Relaxed surfaces of Fe3Co4 (C2/m)

Miller indices refer to the conventional cell with roughly a = 8.5 Å, b = 4.0 Å, c = 4.7 Å, beta = 95.8°. A slab's termination, or an adsorbate's site, needn't be the most stable one. Unless it was free, the lattice is the bulk crystal's, which may come from another functional.

A (010) slab (24 Co and 18 Fe atoms, net moment 96.6 μB), relaxed in r2SCAN:
42
Lattice="4.6907 0 0 -0.8825 8.4565 0 0 0 24.1325" pbc="T T F"
Fe 0 0 7.073
Fe 2.518 1.247 7.074
Co 0.394 2.426 7.145
Co 2.969 3.652 7.127
Co 0.839 4.805 7.127
Co 3.414 6.03 7.145
Fe 1.29 7.21 7.074
Co 1.276 0.596 9.055
Co 3.822 1.803 9.058
Fe 1.705 2.993 9.064
Fe -0.441 4.228 9.063
Fe 2.103 5.464 9.064
Co -0.014 6.654 9.058
Co 2.532 7.861 9.055
Fe 0 0 11.066
Fe 2.551 1.232 11.071
Co 0.422 2.413 11.064
Co 2.974 3.629 11.069
Co 0.835 4.828 11.069
Co 3.386 6.044 11.064
Fe 1.257 7.225 11.071
Co 1.276 0.599 13.064
Co 3.828 1.815 13.068
Fe 1.699 2.996 13.061
Fe -0.441 4.228 13.067
Fe 2.109 5.46 13.061
Co -0.019 6.641 13.068
Co 2.532 7.857 13.064
Fe 0 0 15.07
Fe 2.544 1.236 15.068
Co 0.427 2.425 15.075
Co 2.973 3.633 15.078
Co 0.835 4.824 15.078
Co 3.381 6.031 15.075
Fe 1.264 7.221 15.068
Co 1.28 0.576 17.005
Co 3.855 1.802 16.988
Co -0.047 6.655 16.988
Co 2.528 7.88 17.005
Fe 1.731 2.981 17.058
Fe -0.441 4.228 17.06
Fe 2.077 5.475 17.058

A (40-1) slab (24 Co and 18 Fe atoms, net moment 96.5 μB), relaxed in r2SCAN:
42
Lattice="3.997 0 0 1.9985 9.8896 0 0 0 24.2149" pbc="T T F"
Fe 3.997 5.651 7.017
Fe 1.998 1.416 7.082
Fe 3.997 8.483 7.051
Co 3.997 2.865 7.155
Co 1.998 4.22 7.205
Co 1.998 7.054 7.224
Co 1.998 9.884 7.172
Co 1.998 0.002 9.073
Fe 3.997 1.411 9.06
Co 1.998 2.815 9.107
Fe 3.997 4.253 9.088
Co 1.998 5.646 9.111
Fe 3.997 7.07 9.105
Co 1.998 8.479 9.099
Fe 3.997 0.005 11.11
Co 1.998 1.406 11.103
Fe 3.997 2.843 11.127
Co 1.998 4.232 11.115
Co 3.997 5.662 11.1
Fe 1.998 7.058 11.091
Co 3.997 8.482 11.105
Co 3.997 1.417 13.1
Fe 1.998 2.807 13.088
Co 3.997 4.244 13.111
Fe 1.998 5.644 13.105
Co 3.997 7.057 13.11
Fe 1.998 8.481 13.123
Co 3.997 9.877 13.115
Co 3.997 0.003 15.104
Fe 1.998 1.396 15.127
Co 3.997 2.834 15.108
Co 3.997 5.647 15.142
Co 1.998 7.06 15.115
Fe 3.997 8.469 15.11
Fe 1.998 4.239 15.155
Co 3.997 1.429 17.01
Co 1.998 5.655 17.042
Co 1.998 8.485 16.991
Co 1.998 2.784 17.06
Fe 3.997 4.233 17.133
Fe 3.997 7.056 17.164
Fe 3.997 9.888 17.198

A (11-2) slab (24 Co and 18 Fe atoms, net moment 96.5 μB), relaxed in r2SCAN:
42
Lattice="4.6975 0 0 -0.856 8.435 0 0 0 24.155" pbc="T T F"
Fe 1.708 3.023 7.02
Fe 0.041 6.608 7.04
Co 3.86 1.831 7.135
Fe 2.515 7.859 7.065
Co 1.24 0.607 7.174
Co 4.246 4.212 7.177
Co 2.159 5.434 7.169
Fe 2.575 1.205 9.057
Fe 0.397 2.425 9.075
Co 2.953 3.614 9.078
Co 0.841 4.823 9.075
Fe 3.416 6.036 9.067
Co 1.266 7.234 9.055
Co 3.821 8.425 9.07
Fe 1.258 0.604 11.074
Co 3.827 1.814 11.071
Co 1.69 3.012 11.085
Fe 4.269 4.209 11.074
Fe 2.095 5.438 11.085
Co -0.023 6.633 11.076
Co 2.533 7.833 11.081
Fe 4.648 0.016 13.081
Co 2.53 1.213 13.07
Co 0.393 2.411 13.084
Fe 2.962 3.621 13.081
Co 0.831 4.827 13.074
Co 3.388 6.027 13.079
Fe 1.27 7.222 13.07
Co 1.267 0.611 15.077
Fe 3.823 1.8 15.08
Fe 1.645 3.02 15.098
Co 4.241 4.235 15.085
Co 2.098 5.426 15.1
Fe -0.052 6.624 15.088
Co 2.523 7.837 15.08
Co 4.672 0.013 16.978
Co 0.36 2.395 17.02
Co 2.981 3.618 16.981
Co 1.206 7.226 16.986
Fe 2.512 1.202 17.135
Fe 0.849 4.801 17.09
Fe 3.323 6.052 17.115

A (311) slab (24 Co and 18 Fe atoms, net moment 96.5 μB), relaxed in r2SCAN:
42
Lattice="6.1627 0 0 -2.61 6.4341 0 0 0 24.1752" pbc="T T F"
Co 4.204 0.454 7.134
Fe 0.293 1.434 7.102
Fe 0.972 4.105 7.069
Fe -0.678 5.988 7.097
Co 2.605 2.308 7.167
Co 4.82 3.24 7.165
Co 3.215 5.075 7.173
Co -0.013 0.032 9.076
Co 2.25 0.929 9.075
Fe 4.526 1.835 9.072
Co 0.631 2.781 9.08
Fe 2.898 3.699 9.103
Co -0.992 4.619 9.073
Fe 1.268 5.547 9.088
Co 4.202 0.481 11.087
Fe 0.306 1.406 11.094
Co 2.574 2.317 11.086
Fe -1.319 3.259 11.11
Co 0.942 4.165 11.086
Co 3.224 5.08 11.089
Fe -0.677 5.983 11.074
Co 6.143 0.031 13.088
Fe 2.25 0.963 13.101
Co 4.512 1.866 13.086
Co 0.631 2.781 13.09
Fe 2.892 3.687 13.065
Co -1.001 4.629 13.089
Fe 1.267 5.54 13.081
Co 4.196 0.48 15.099
Fe 0.304 1.399 15.087
Co 2.565 2.327 15.102
Fe 4.838 3.247 15.072
Co 0.942 4.165 15.095
Fe 3.209 5.111 15.103
Co -0.678 6.017 15.1
Co -0.021 0.058 17.041
Co 4.52 1.872 17.002
Co 2.915 3.706 17.011
Co -1.032 4.638 17.008
Fe 2.25 0.958 17.078
Fe 0.601 2.841 17.106
Fe 1.28 5.512 17.073

A (11-1) slab (16 Co and 12 Fe atoms, net moment 65.5 μB), relaxed in r2SCAN:
28
Lattice="4.6975 0 0 2.1411 5.7788 0 0 0 25.3888" pbc="T T F"
Fe 3.883 2.42 7.166
Co 1.732 3.455 7.61
Co 4.315 4.622 7.96
Fe 2.148 5.771 8.272
Co 2.547 1.126 8.665
Co 5.131 2.233 9.157
Fe 3.02 3.387 9.569
Fe 5.53 4.54 9.994
Co 3.4 5.661 10.389
Co 3.816 0.999 10.812
Fe 1.7 2.131 11.24
Co 4.269 3.27 11.648
Co 2.132 4.394 12.068
Fe 4.709 5.52 12.476
Fe 0.392 0.884 12.913
Co 2.97 2.009 13.321
Co 5.53 3.134 13.741
Fe 3.402 4.273 14.149
Co 5.983 5.404 14.576
Co 1.701 0.743 15
Fe 4.269 1.864 15.395
Fe 2.081 3.017 15.819
Co 4.668 4.17 16.232
Co 2.555 5.278 16.724
Fe 2.954 0.633 17.117
Co 0.786 1.781 17.429
Co 3.369 2.949 17.779
Fe 5.916 3.984 18.223
